Relaxed structures: Fe5Al2

In Fe5Al2, every Fe atom was replaced by Mn, Co, Mo or Ru. Each began in the structure of Fe5Al2, and the atoms and the lattice relaxed within its symmetry.

Mo5Al2 (R-3m), held on the lattice of Fe5Al2, relaxed in PBEsol (VASP):
{"group": "R-3m", "cell": {"a": 4.018, "c": 17.382}, "sites": [["Al", "6c", 0, 0, 0.4295], ["Mo", "3a", 0, 0, 0], ["Mo", "6c", 0, 0, 0.1472], ["Mo", "6c", 0, 0, 0.287]]}
